Relaxed structures from a DFT study of an adlayer of CH3O on Al-terminated RuAl(100)

They can include metastable forms and reference structures, such as a clean host or a free molecule. Learned potentials proposed many of the starting structures, and made any amorphous part.

A slab (Al48C9H27O9Ru36), relaxed in rev-vdW-DF2 with the first 48 atoms held:
129
Lattice="10.7907 0 0 -4.1503 9.9606 0 0 0 27.5" pbc="T T F"
Al 0 0 6
Al 4.15 0.83 6
Al 8.3 1.66 6
Al 1.66 2.49 6
Al 5.81 3.32 6
Al -0.83 4.15 6
Al 3.32 4.98 6
Al 7.471 5.81 6
Al 0.83 6.64 6
Al 4.98 7.471 6
Al -1.66 8.3 6
Al 2.49 9.131 6
Ru 2.075 0.415 7.496
Ru 6.225 1.245 7.496
Ru -0.415 2.075 7.496
Ru 3.735 2.905 7.496
Ru 7.886 3.735 7.496
Ru 1.245 4.565 7.496
Ru 5.395 5.395 7.496
Ru -1.245 6.225 7.496
Ru 2.905 7.056 7.496
Ru 7.055 7.886 7.496
Ru 0.415 8.716 7.496
Ru 4.565 9.546 7.496
Al 0 0 8.993
Al 4.15 0.83 8.993
Al 8.3 1.66 8.993
Al 1.66 2.49 8.993
Al 5.81 3.32 8.993
Al -0.83 4.15 8.993
Al 3.32 4.98 8.993
Al 7.471 5.81 8.993
Al 0.83 6.64 8.993
Al 4.98 7.471 8.993
Al -1.66 8.3 8.993
Al 2.49 9.131 8.993
Ru 2.075 0.415 10.489
Ru 6.225 1.245 10.489
Ru -0.415 2.075 10.489
Ru 3.735 2.905 10.489
Ru 7.886 3.735 10.489
Ru 1.245 4.565 10.489
Ru 5.395 5.395 10.489
Ru -1.245 6.225 10.489
Ru 2.905 7.056 10.489
Ru 7.055 7.886 10.489
Ru 0.415 8.716 10.489
Ru 4.565 9.546 10.489
Al 4.142 0.833 12.012
Al 8.229 1.714 11.971
Al 1.645 2.452 11.983
Al 5.799 3.332 12.03
Al -0.859 4.12 11.98
Al 3.36 4.952 11.957
Al 7.477 5.804 12.01
Al 0.793 6.668 11.954
Al 5.005 7.492 11.971
Al -1.644 8.296 12.028
Al 2.499 9.162 11.973
Al -4.074 9.92 11.969
Ru -0.476 1.989 13.43
Ru 1.269 4.603 13.408
Ru 2.874 7.008 13.407
Ru 4.615 9.622 13.406
Ru 3.653 2.912 13.527
Ru 5.372 5.479 13.51
Ru -1.2 6.155 13.513
Ru 0.497 8.726 13.517
Ru 2.103 0.398 13.614
Ru 6.193 1.253 13.574
Ru 7.863 3.753 13.615
Ru 7.078 7.867 13.565
Al 1.512 2.519 14.877
Al 5.679 3.416 14.919
Al -0.745 4.025 14.88
Al 4.898 7.597 14.862
Al -1.524 8.202 14.932
Al 2.642 9.095 14.867
Al 4.151 0.859 15.016
Al 8.23 1.678 14.985
Al 7.492 5.837 14.988
Al -4.11 9.912 14.975
Al 3.341 4.969 15.062
Al 0.831 6.642 15.064
O 3.735 8.28 16.244
O 0.389 3.273 16.281
O 4.609 4.199 16.348
O 2.074 5.775 16.267
O -0.357 7.498 16.335
O 8.184 1.514 16.731
O 7.56 6.016 16.741
O 6.547 9.823 16.716
O 4.297 0.848 16.769
H 6.43 2.519 17.259
H -2.328 9.287 17.337
H 3.047 2.399 17.39
H -1.326 5.459 17.365
H 8.225 4.188 17.512
H -0.672 1.992 17.555
C 0.082 2.786 17.61
C 4.991 4.74 17.625
C 8.393 5.279 17.592
C 1.885 5.431 17.649
H 5.052 5.838 17.577
C 3.933 8.537 17.647
C 7.191 1.82 17.662
C -0.103 7.931 17.686
C -3.39 9.242 17.658
C 3.68 1.578 17.786
H 2.226 4.404 17.829
H 7.16 8.177 17.832
H -0.339 8.993 17.783
H 4.511 9.461 17.77
H 5.978 4.369 17.916
H 0.822 5.489 17.911
H 0.962 7.807 17.922
H 6.629 0.922 17.975
H 1 2.393 18.07
H 4.482 7.697 18.099
H 2.953 8.628 18.14
H -0.288 3.621 18.223
H 2.456 6.122 18.29
H 3.036 0.934 18.417
H 4.435 2.042 18.449
H 4.261 4.44 18.39
H -0.705 7.335 18.39
H 7.635 2.286 18.565
H 8.224 5.573 18.646
H -3.458 9.786 18.622

A slab (Al48C9H27O9Ru36), relaxed in rev-vdW-DF2 with the first 48 atoms held:
129
Lattice="10.7907 0 0 -4.1503 9.9606 0 0 0 27.5" pbc="T T F"
Al 0 0 6
Al 4.15 0.83 6
Al 8.3 1.66 6
Al 1.66 2.49 6
Al 5.81 3.32 6
Al -0.83 4.15 6
Al 3.32 4.98 6
Al 7.471 5.81 6
Al 0.83 6.64 6
Al 4.98 7.471 6
Al -1.66 8.3 6
Al 2.49 9.131 6
Ru 2.075 0.415 7.496
Ru 6.225 1.245 7.496
Ru -0.415 2.075 7.496
Ru 3.735 2.905 7.496
Ru 7.886 3.735 7.496
Ru 1.245 4.565 7.496
Ru 5.395 5.395 7.496
Ru -1.245 6.225 7.496
Ru 2.905 7.056 7.496
Ru 7.055 7.886 7.496
Ru 0.415 8.716 7.496
Ru 4.565 9.546 7.496
Al 0 0 8.993
Al 4.15 0.83 8.993
Al 8.3 1.66 8.993
Al 1.66 2.49 8.993
Al 5.81 3.32 8.993
Al -0.83 4.15 8.993
Al 3.32 4.98 8.993
Al 7.471 5.81 8.993
Al 0.83 6.64 8.993
Al 4.98 7.471 8.993
Al -1.66 8.3 8.993
Al 2.49 9.131 8.993
Ru 2.075 0.415 10.489
Ru 6.225 1.245 10.489
Ru -0.415 2.075 10.489
Ru 3.735 2.905 10.489
Ru 7.886 3.735 10.489
Ru 1.245 4.565 10.489
Ru 5.395 5.395 10.489
Ru -1.245 6.225 10.489
Ru 2.905 7.056 10.489
Ru 7.055 7.886 10.489
Ru 0.415 8.716 10.489
Ru 4.565 9.546 10.489
Al 2.507 9.157 11.948
Al 4.115 0.819 12
Al 8.24 1.707 11.969
Al 1.647 2.45 11.979
Al 5.802 3.338 12.017
Al -0.862 4.122 11.983
Al 3.356 4.981 11.969
Al 7.484 5.799 12.013
Al 0.792 6.668 11.953
Al 4.996 7.475 11.971
Al -1.614 8.301 12.039
Al -4.083 9.92 11.97
Ru -0.467 1.994 13.426
Ru 1.277 4.6 13.405
Ru 2.834 7.056 13.448
Ru 4.593 9.58 13.4
Ru 6.152 1.246 13.494
Ru 3.656 2.918 13.518
Ru 5.377 5.463 13.499
Ru -1.196 6.162 13.52
Ru 2.092 0.388 13.614
Ru 7.097 7.868 13.556
Ru 0.604 8.739 13.581
Ru 7.857 3.736 13.653
Al 4.938 7.54 14.842
Al 8.238 1.632 14.872
Al 1.513 2.515 14.867
Al 5.671 3.418 14.905
Al -0.746 4.035 14.866
Al -1.492 8.215 14.927
Al 4.112 0.861 15.008
Al 7.494 5.844 14.991
Al 6.647 9.91 14.957
Al 3.346 4.983 15.063
Al 0.811 6.625 15.1
Al 2.789 9.2 15.122
O 7.506 0.726 16.325
O 0.373 3.293 16.278
O 2.044 5.735 16.283
O 3.854 8.014 16.305
O 4.613 4.154 16.35
O -0.386 7.47 16.372
O 7.504 6.033 16.75
O 6.492 9.875 16.712
O 4.293 0.892 16.762
H -2.373 9.297 17.262
H 9.929 2.034 17.413
H 2.968 2.395 17.353
H -1.424 5.4 17.416
H 6.72 2.227 17.533
C -0.054 2.768 17.546
C 7.131 1.206 17.613
H 5.505 5.553 17.625
C -3.423 9.267 17.622
H 8.04 4.23 17.663
C 5.027 4.564 17.664
C 8.286 5.313 17.655
C 1.835 5.39 17.659
C -0.085 7.938 17.696
C 4.128 8.194 17.701
C 3.594 1.574 17.761
H 2.154 4.355 17.84
H 7.119 8.204 17.793
H -0.446 8.961 17.828
H 0.77 5.466 17.908
H 1.006 7.951 17.854
H 4.722 9.104 17.853
H 6.353 0.564 18.045
H 0.785 2.255 18.035
H 5.767 3.853 18.059
H 4.691 7.33 18.083
H -0.395 3.592 18.191
H 2.926 0.899 18.329
H 8.012 1.23 18.277
H 4.169 4.572 18.347
H 2.406 6.069 18.311
H 3.178 8.268 18.254
H -0.548 7.274 18.445
H 4.294 2.03 18.486
H -3.448 9.8 18.594
H 8.14 5.698 18.683

A slab (Al48C9H27O9Ru36), relaxed in rev-vdW-DF2 with the first 48 atoms held:
129
Lattice="10.7907 0 0 -4.1503 9.9606 0 0 0 27.5" pbc="T T F"
Al 0 0 6
Al 4.15 0.83 6
Al 8.3 1.66 6
Al 1.66 2.49 6
Al 5.81 3.32 6
Al -0.83 4.15 6
Al 3.32 4.98 6
Al 7.471 5.81 6
Al 0.83 6.64 6
Al 4.98 7.471 6
Al -1.66 8.3 6
Al 2.49 9.131 6
Ru 2.075 0.415 7.496
Ru 6.225 1.245 7.496
Ru -0.415 2.075 7.496
Ru 3.735 2.905 7.496
Ru 7.886 3.735 7.496
Ru 1.245 4.565 7.496
Ru 5.395 5.395 7.496
Ru -1.245 6.225 7.496
Ru 2.905 7.056 7.496
Ru 7.055 7.886 7.496
Ru 0.415 8.716 7.496
Ru 4.565 9.546 7.496
Al 0 0 8.993
Al 4.15 0.83 8.993
Al 8.3 1.66 8.993
Al 1.66 2.49 8.993
Al 5.81 3.32 8.993
Al -0.83 4.15 8.993
Al 3.32 4.98 8.993
Al 7.471 5.81 8.993
Al 0.83 6.64 8.993
Al 4.98 7.471 8.993
Al -1.66 8.3 8.993
Al 2.49 9.131 8.993
Ru 2.075 0.415 10.489
Ru 6.225 1.245 10.489
Ru -0.415 2.075 10.489
Ru 3.735 2.905 10.489
Ru 7.886 3.735 10.489
Ru 1.245 4.565 10.489
Ru 5.395 5.395 10.489
Ru -1.245 6.225 10.489
Ru 2.905 7.056 10.489
Ru 7.055 7.886 10.489
Ru 0.415 8.716 10.489
Ru 4.565 9.546 10.489
Al 3.356 4.973 11.939
Al 6.633 9.927 11.931
Al 4.163 0.779 11.99
Al 8.263 1.701 11.989
Al 1.653 2.53 11.957
Al 5.865 3.312 12.015
Al -0.809 4.177 12.016
Al 7.519 5.813 12
Al 0.773 6.663 12.005
Al 4.958 7.469 11.96
Al -1.653 8.278 12.027
Al 2.443 9.124 12.008
Ru 1.984 0.463 13.423
Ru 3.764 2.886 13.405
Ru 2.871 6.984 13.448
Ru 4.568 9.607 13.418
Ru -0.394 2.015 13.45
Ru 1.339 4.59 13.503
Ru 5.449 5.416 13.478
Ru 6.977 7.881 13.509
Ru 6.205 1.223 13.581
Ru 7.937 3.733 13.56
Ru -1.241 6.23 13.639
Ru 0.384 8.735 13.666
Al 4.855 7.529 14.84
Al 4.005 0.883 14.877
Al -0.673 4.077 14.895
Al 3.475 4.893 14.87
Al -1.815 8.393 14.917
Al 2.582 9.026 14.884
Al 1.676 2.523 15.036
Al 7.489 5.798 14.979
Al 0.829 6.643 15.006
Al 8.267 1.702 15.063
Al 5.848 3.355 15.079
Al 6.593 9.947 15.073
O 9.486 0.873 16.304
O 2.944 1.638 16.279
O 0.435 3.315 16.339
O 4.509 4.156 16.317
O 3.787 8.293 16.273
O 6.98 2.437 16.382
O -2.952 9.154 16.353
O 7.282 5.662 16.735
O 1.028 6.685 16.765
H 8.78 4.303 17.237
H 6.722 0.627 17.4
H -0.745 7.597 17.38
C 6.463 1.696 17.488
H 5.368 1.773 17.526
H 1.741 4.442 17.528
H 7.264 7.53 17.541
C 0.801 3.877 17.608
C -3.263 8.592 17.644
C 9.6 1.241 17.683
C 2.893 1.334 17.672
C 4.651 4.608 17.671
C 8.116 5.072 17.685
H 5.261 5.522 17.708
C 0.319 7.467 17.672
C 3.689 7.967 17.664
H 9.172 2.241 17.846
H 3.051 7.082 17.804
H 0.748 8.489 17.774
H 3.498 0.438 17.888
H 0.028 4.579 17.948
H 1.861 1.122 17.981
H -0.137 1.272 17.984
H 3.658 4.799 18.107
H 4.694 7.776 18.071
H 6.685 9.13 18.094
H -2.032 5.82 18.19
H 3.244 8.809 18.219
H 9.066 0.515 18.319
H 3.277 2.18 18.265
H 5.153 3.836 18.272
H -2.394 8.694 18.314
H 6.878 2.079 18.437
H 0.912 3.08 18.358
H 7.518 4.56 18.466
H 0.327 7.003 18.68

A slab (Al48C9H27O9Ru36), relaxed in rev-vdW-DF2 with the first 48 atoms held:
129
Lattice="10.7907 0 0 -4.1503 9.9606 0 0 0 27.5" pbc="T T F"
Al 0 0 6
Al 4.15 0.83 6
Al 8.3 1.66 6
Al 1.66 2.49 6
Al 5.81 3.32 6
Al -0.83 4.15 6
Al 3.32 4.98 6
Al 7.471 5.81 6
Al 0.83 6.64 6
Al 4.98 7.471 6
Al -1.66 8.3 6
Al 2.49 9.131 6
Ru 2.075 0.415 7.496
Ru 6.225 1.245 7.496
Ru -0.415 2.075 7.496
Ru 3.735 2.905 7.496
Ru 7.886 3.735 7.496
Ru 1.245 4.565 7.496
Ru 5.395 5.395 7.496
Ru -1.245 6.225 7.496
Ru 2.905 7.056 7.496
Ru 7.055 7.886 7.496
Ru 0.415 8.716 7.496
Ru 4.565 9.546 7.496
Al 0 0 8.993
Al 4.15 0.83 8.993
Al 8.3 1.66 8.993
Al 1.66 2.49 8.993
Al 5.81 3.32 8.993
Al -0.83 4.15 8.993
Al 3.32 4.98 8.993
Al 7.471 5.81 8.993
Al 0.83 6.64 8.993
Al 4.98 7.471 8.993
Al -1.66 8.3 8.993
Al 2.49 9.131 8.993
Ru 2.075 0.415 10.489
Ru 6.225 1.245 10.489
Ru -0.415 2.075 10.489
Ru 3.735 2.905 10.489
Ru 7.886 3.735 10.489
Ru 1.245 4.565 10.489
Ru 5.395 5.395 10.489
Ru -1.245 6.225 10.489
Ru 2.905 7.056 10.489
Ru 7.055 7.886 10.489
Ru 0.415 8.716 10.489
Ru 4.565 9.546 10.489
Al 4.11 0.829 12.003
Al 8.241 1.703 11.956
Al 1.66 2.45 12.002
Al 5.792 3.329 12.026
Al -0.832 4.127 11.965
Al 3.376 4.944 11.964
Al 7.461 5.846 11.995
Al 0.792 6.668 11.953
Al 5.011 7.481 11.998
Al -1.649 8.299 12.026
Al 2.506 9.14 11.963
Al -4.094 9.926 11.973
Ru -0.486 2.003 13.448
Ru 1.291 4.607 13.404
Ru 2.878 6.991 13.409
Ru 4.595 9.635 13.441
Ru 6.168 1.23 13.504
Ru 7.867 3.803 13.506
Ru -1.206 6.159 13.514
Ru 0.494 8.721 13.514
Ru 2.076 0.392 13.623
Ru 3.706 2.916 13.563
Ru 5.391 5.42 13.558
Ru 7.071 7.887 13.586
Al -0.734 4.055 14.843
Al 2.621 9.071 14.85
Al 8.155 1.771 14.886
Al 1.527 2.531 14.868
Al 4.893 7.573 14.859
Al -1.524 8.206 14.932
Al 4.125 0.836 14.989
Al 7.492 5.852 14.989
Al 6.652 9.93 14.996
Al 5.808 3.311 15.123
Al 3.361 4.951 15.087
Al 0.82 6.645 15.063
O 0.378 3.322 16.273
O 2.07 5.777 16.272
O 3.712 8.284 16.257
O 7.155 2.488 16.366
O 4.613 4.189 16.386
O -0.39 7.492 16.356
O 4.279 0.894 16.747
O 7.468 5.969 16.747
O 6.449 9.902 16.747
H 3.003 2.45 17.294
H -1.397 5.434 17.325
H -2.592 8.932 17.344
H -0.801 2.043 17.441
H 6.378 0.969 17.581
C -0.032 2.819 17.555
C 3.461 1.519 17.69
C 6.983 1.884 17.661
C 4.922 4.689 17.698
C 8.344 5.425 17.686
C 1.847 5.457 17.654
C -0.101 7.97 17.678
C 3.865 8.545 17.657
C -3.626 9.145 17.684
H 4.699 5.765 17.755
H 0.976 8.164 17.785
H 4.504 9.426 17.809
H 2.218 4.448 17.874
H 8.093 4.375 17.934
H 5.987 4.568 17.907
H 0.774 5.482 17.877
H 6.699 8.16 17.87
H -0.626 8.91 17.868
H 2.637 0.863 18.03
H 7.97 1.655 18.092
H 0.828 2.362 18.065
H 4.337 7.681 18.149
H 2.88 8.716 18.117
H -0.416 3.644 18.172
H 6.462 2.58 18.333
H 2.365 6.183 18.301
H -0.41 7.222 18.426
H 4.326 4.155 18.455
H 4.051 1.801 18.584
H -2.477 6.012 18.625
H -3.554 9.692 18.645

A slab (Al48C10H30O10Ru36), relaxed in rev-vdW-DF2 with the first 48 atoms held:
134
Lattice="10.7907 0 0 -4.1503 9.9606 0 0 0 27.5" pbc="T T F"
Al 0 0 6
Al 4.15 0.83 6
Al 8.3 1.66 6
Al 1.66 2.49 6
Al 5.81 3.32 6
Al -0.83 4.15 6
Al 3.32 4.98 6
Al 7.471 5.81 6
Al 0.83 6.64 6
Al 4.98 7.471 6
Al -1.66 8.3 6
Al 2.49 9.131 6
Ru 2.075 0.415 7.496
Ru 6.225 1.245 7.496
Ru -0.415 2.075 7.496
Ru 3.735 2.905 7.496
Ru 7.886 3.735 7.496
Ru 1.245 4.565 7.496
Ru 5.395 5.395 7.496
Ru -1.245 6.225 7.496
Ru 2.905 7.056 7.496
Ru 7.055 7.886 7.496
Ru 0.415 8.716 7.496
Ru 4.565 9.546 7.496
Al 0 0 8.993
Al 4.15 0.83 8.993
Al 8.3 1.66 8.993
Al 1.66 2.49 8.993
Al 5.81 3.32 8.993
Al -0.83 4.15 8.993
Al 3.32 4.98 8.993
Al 7.471 5.81 8.993
Al 0.83 6.64 8.993
Al 4.98 7.471 8.993
Al -1.66 8.3 8.993
Al 2.49 9.131 8.993
Ru 2.075 0.415 10.489
Ru 6.225 1.245 10.489
Ru -0.415 2.075 10.489
Ru 3.735 2.905 10.489
Ru 7.886 3.735 10.489
Ru 1.245 4.565 10.489
Ru 5.395 5.395 10.489
Ru -1.245 6.225 10.489
Ru 2.905 7.056 10.489
Ru 7.055 7.886 10.489
Ru 0.415 8.716 10.489
Ru 4.565 9.546 10.489
Al 3.292 4.923 11.921
Al 5.012 7.519 11.881
Al 0.039 0.047 11.98
Al 4.173 0.789 12.014
Al 8.276 1.675 12.017
Al 1.633 2.45 11.972
Al 5.809 3.329 12.005
Al -0.878 4.15 12.001
Al 7.481 5.798 11.991
Al 0.844 6.662 11.996
Al -1.635 8.303 12.02
Al 2.472 9.14 11.999
Ru 1.227 4.54 13.434
Ru 5.265 5.53 13.444
Ru 3.079 6.975 13.431
Ru 7.019 7.904 13.448
Ru 4.609 9.523 13.449
Ru -0.449 2.107 13.541
Ru 3.698 2.872 13.456
Ru -1.23 6.219 13.542
Ru 2.118 0.413 13.571
Ru 6.211 1.249 13.593
Ru 7.817 3.76 13.576
Ru 0.466 8.672 13.606
Al 0.049 0.067 14.899
Al 1.625 2.5 14.909
Al 5.683 3.419 14.882
Al 7.383 5.867 14.879
Al 0.976 6.566 14.875
Al 2.607 9.037 14.87
Al 8.309 1.647 14.969
Al -0.899 4.16 15.022
Al -1.682 8.286 14.954
Al 4.175 0.768 15.077
Al 3.27 4.88 15.088
Al 5.223 7.802 15.466
O 4.579 4.127 16.282
O 2.065 5.8 16.253
O 6.318 6.452 16.334
O 3.557 8.287 16.351
O 6.151 9.189 16.444
O 1.67 2.91 16.625
O 8.404 1.581 16.733
O -1.336 4.542 16.682
O -1.732 8.164 16.721
O 4.437 0.835 16.805
H -0.531 6.517 17.102
H 0.274 8.118 17.283
H 1.599 0.994 17.428
H 6.423 1.635 17.362
H 7.288 3.209 17.386
C -0.677 7.564 17.423
H 0.061 1.907 17.46
C 1.155 1.993 17.562
C 7.397 2.118 17.552
C 4.445 3.769 17.671
C 2.129 5.83 17.682
C 6.689 6.183 17.7
C 3.313 8.766 17.694
H 3.448 3.343 17.825
H 6.971 5.126 17.794
H 2.229 8.884 17.834
H 3.807 9.732 17.833
H 5.201 3.029 17.935
C 6.357 9.278 17.858
C -1.066 4.265 18.03
H 3.14 6.113 17.998
H 7.543 6.814 17.981
C 4.048 0.571 18.121
H 1.895 4.831 18.073
H 1.42 6.561 18.084
H -3.363 9.177 18.08
H 10.111 0.272 18.229
H -0.974 9.863 18.169
H -1.319 3.226 18.29
H -0.005 4.419 18.277
H 4.578 4.657 18.302
H 5.839 6.381 18.369
H 3.682 8.04 18.431
H 5.818 8.468 18.359
H -0.891 7.55 18.511
H 7.65 1.978 18.622
H 1.377 2.323 18.597
H 4.877 0.095 18.682
H 3.788 1.496 18.662
H -1.662 4.937 18.676

A slab (Al48C10H30O10Ru36), relaxed in rev-vdW-DF2 with the first 48 atoms held:
134
Lattice="10.7907 0 0 -4.1503 9.9606 0 0 0 27.5" pbc="T T F"
Al 0 0 6
Al 4.15 0.83 6
Al 8.3 1.66 6
Al 1.66 2.49 6
Al 5.81 3.32 6
Al -0.83 4.15 6
Al 3.32 4.98 6
Al 7.471 5.81 6
Al 0.83 6.64 6
Al 4.98 7.471 6
Al -1.66 8.3 6
Al 2.49 9.131 6
Ru 2.075 0.415 7.496
Ru 6.225 1.245 7.496
Ru -0.415 2.075 7.496
Ru 3.735 2.905 7.496
Ru 7.886 3.735 7.496
Ru 1.245 4.565 7.496
Ru 5.395 5.395 7.496
Ru -1.245 6.225 7.496
Ru 2.905 7.056 7.496
Ru 7.055 7.886 7.496
Ru 0.415 8.716 7.496
Ru 4.565 9.546 7.496
Al 0 0 8.993
Al 4.15 0.83 8.993
Al 8.3 1.66 8.993
Al 1.66 2.49 8.993
Al 5.81 3.32 8.993
Al -0.83 4.15 8.993
Al 3.32 4.98 8.993
Al 7.471 5.81 8.993
Al 0.83 6.64 8.993
Al 4.98 7.471 8.993
Al -1.66 8.3 8.993
Al 2.49 9.131 8.993
Ru 2.075 0.415 10.489
Ru 6.225 1.245 10.489
Ru -0.415 2.075 10.489
Ru 3.735 2.905 10.489
Ru 7.886 3.735 10.489
Ru 1.245 4.565 10.489
Ru 5.395 5.395 10.489
Ru -1.245 6.225 10.489
Ru 2.905 7.056 10.489
Ru 7.055 7.886 10.489
Ru 0.415 8.716 10.489
Ru 4.565 9.546 10.489
Al 3.291 4.932 11.881
Al 5.018 7.526 11.89
Al 0.029 0.03 11.964
Al 4.187 0.804 12.014
Al 8.269 1.694 12.013
Al 1.624 2.449 11.965
Al 5.824 3.335 12.007
Al -0.869 4.166 12.019
Al 7.466 5.79 12.008
Al 0.829 6.654 12.004
Al -1.624 8.282 12.014
Al 2.476 9.121 12.003
Ru 3.698 2.925 13.435
Ru 1.277 4.544 13.447
Ru 4.589 9.543 13.439
Ru 2.127 0.386 13.511
Ru -0.475 2.09 13.526
Ru 5.2 5.548 13.476
Ru 3.098 6.913 13.46
Ru 7.039 7.891 13.462
Ru 6.237 1.254 13.581
Ru 7.812 3.78 13.634
Ru -1.252 6.228 13.584
Ru 0.486 8.669 13.615
Al 0.061 0.065 14.814
Al 1.596 2.396 14.837
Al 5.661 3.439 14.881
Al -0.816 4.142 14.949
Al 7.325 5.891 14.932
Al 0.964 6.561 14.89
Al 2.624 9.029 14.873
Al 4.168 0.831 14.963
Al -1.626 8.308 14.995
Al 8.274 1.689 15.053
Al 2.979 4.582 15.473
Al 5.287 7.855 15.464
O 4.613 4.17 16.325
O 3.637 8.252 16.3
O 2.042 3.162 16.428
O 1.976 5.921 16.401
O 6.282 6.549 16.446
O 6.207 9.299 16.402
O 4.049 0.934 16.704
O -0.791 4.125 16.718
O -1.749 8.229 16.744
O 8.112 1.39 16.775
H -1.652 5.966 17.194
H 8.044 4.555 17.256
H 5.754 1.886 17.412
C -1.706 4.891 17.447
H 0.16 8.447 17.538
H -0.325 0.988 17.634
C 5.01 1.125 17.693
C 4.844 4.313 17.73
C 3.393 8.363 17.706
C 6.505 9.872 17.675
H 2.201 1.628 17.807
C 1.83 2.66 17.751
H 0.813 4.963 17.84
C 1.538 5.78 17.771
C 6.653 6.804 17.821
H 7.493 7.503 17.844
C -0.903 8.39 17.839
H 5.581 0.204 17.912
H 5.909 4.165 17.949
H 2.311 8.387 17.888
H -3.23 9.689 17.916
C 8.192 1.955 18.046
H 0.755 2.714 17.982
H 4.556 5.323 18.052
H 1.066 6.711 18.1
H 3.836 9.288 18.091
H 9.168 2.434 18.23
H 7.418 2.728 18.216
H 3.804 7.49 18.231
H 4.271 3.568 18.294
H 6.937 5.868 18.316
H 2.405 5.581 18.417
H 5.795 7.224 18.36
H -1.123 9.323 18.389
H 2.369 3.273 18.484
H -1.53 4.784 18.537
H -1.019 7.543 18.546
H 5.872 9.435 18.459
H 4.53 1.438 18.643
H 8.038 1.182 18.826

A slab (Al48C10H30O10Ru36), relaxed in rev-vdW-DF2 with the first 48 atoms held:
134
Lattice="10.7907 0 0 -4.1503 9.9606 0 0 0 27.5" pbc="T T F"
Al 0 0 6
Al 4.15 0.83 6
Al 8.3 1.66 6
Al 1.66 2.49 6
Al 5.81 3.32 6
Al -0.83 4.15 6
Al 3.32 4.98 6
Al 7.471 5.81 6
Al 0.83 6.64 6
Al 4.98 7.471 6
Al -1.66 8.3 6
Al 2.49 9.131 6
Ru 2.075 0.415 7.496
Ru 6.225 1.245 7.496
Ru -0.415 2.075 7.496
Ru 3.735 2.905 7.496
Ru 7.886 3.735 7.496
Ru 1.245 4.565 7.496
Ru 5.395 5.395 7.496
Ru -1.245 6.225 7.496
Ru 2.905 7.056 7.496
Ru 7.055 7.886 7.496
Ru 0.415 8.716 7.496
Ru 4.565 9.546 7.496
Al 0 0 8.993
Al 4.15 0.83 8.993
Al 8.3 1.66 8.993
Al 1.66 2.49 8.993
Al 5.81 3.32 8.993
Al -0.83 4.15 8.993
Al 3.32 4.98 8.993
Al 7.471 5.81 8.993
Al 0.83 6.64 8.993
Al 4.98 7.471 8.993
Al -1.66 8.3 8.993
Al 2.49 9.131 8.993
Ru 2.075 0.415 10.489
Ru 6.225 1.245 10.489
Ru -0.415 2.075 10.489
Ru 3.735 2.905 10.489
Ru 7.886 3.735 10.489
Ru 1.245 4.565 10.489
Ru 5.395 5.395 10.489
Ru -1.245 6.225 10.489
Ru 2.905 7.056 10.489
Ru 7.055 7.886 10.489
Ru 0.415 8.716 10.489
Ru 4.565 9.546 10.489
Al 3.312 4.936 11.929
Al 5.023 7.525 11.891
Al 0.031 0.007 11.99
Al 4.176 0.798 12.017
Al 8.278 1.669 12.005
Al 1.618 2.449 11.966
Al 5.766 3.323 12.002
Al -0.869 4.157 11.991
Al 7.481 5.789 11.969
Al 0.862 6.653 11.995
Al -1.636 8.338 12.005
Al 2.463 9.134 11.999
Ru 3.101 6.972 13.443
Ru -0.46 2.096 13.533
Ru 3.645 2.889 13.466
Ru 7.772 3.759 13.512
Ru 1.239 4.521 13.456
Ru 5.317 5.578 13.501
Ru -1.235 6.285 13.486
Ru 7.062 7.804 13.49
Ru 4.573 9.528 13.45
Ru 2.095 0.421 13.561
Ru 6.234 1.247 13.602
Ru 0.473 8.668 13.621
Al 0.027 0.025 14.811
Al -0.925 4.189 14.83
Al 0.993 6.564 14.846
Al 5.651 3.416 14.856
Al 2.615 9.016 14.916
Al 4.144 0.825 14.957
Al 8.297 1.696 14.998
Al 1.563 2.466 15.021
Al -1.632 8.338 15.031
Al 3.264 4.867 15.126
Al 7.567 5.775 15.116
Al 5.241 7.766 15.443
O 4.592 4.115 16.312
O -1.884 4.846 16.315
O 2.048 5.827 16.261
O 6.302 6.447 16.376
O 3.621 8.244 16.394
O 6.156 9.211 16.371
O 4.065 0.859 16.72
O 1.523 2.959 16.716
O -1.823 7.995 16.747
O 8.424 1.619 16.753
H 6.097 0.867 17.188
H -0.557 6.086 17.327
H 1.107 9.269 17.394
C 5.139 0.406 17.49
C -1.161 5.189 17.504
H 7.546 3.284 17.641
H -3.181 9.949 17.628
H 3.853 2.75 17.697
C 4.5 3.628 17.667
C 2.053 5.992 17.677
C 6.571 9.614 17.673
H -0.502 4.352 17.776
C 6.405 6.197 17.784
C 3.678 8.696 17.765
H 3.95 9.756 17.789
C 8.089 2.355 17.888
H 10.083 0.479 18.015
C 1.466 2.473 18.027
H 5.501 3.341 18.017
H 6.719 5.159 17.953
H 3.076 6.174 18.032
H 1.435 6.857 17.958
C -1.348 8.338 18.014
H 2.096 1.576 18.166
H 1.652 5.093 18.161
H 7.145 6.871 18.234
H -0.337 7.929 18.21
H -1.284 9.428 18.154
H 0.431 2.222 18.319
H 4.113 4.418 18.324
H -1.852 5.392 18.334
H 5.428 6.337 18.268
H 4.425 8.111 18.317
H 2.708 8.546 18.252
H 6.504 8.781 18.382
H 8.995 2.648 18.454
H 4.975 0.623 18.565
H 7.456 1.762 18.58
H 1.829 3.236 18.741
H -2.009 7.928 18.803
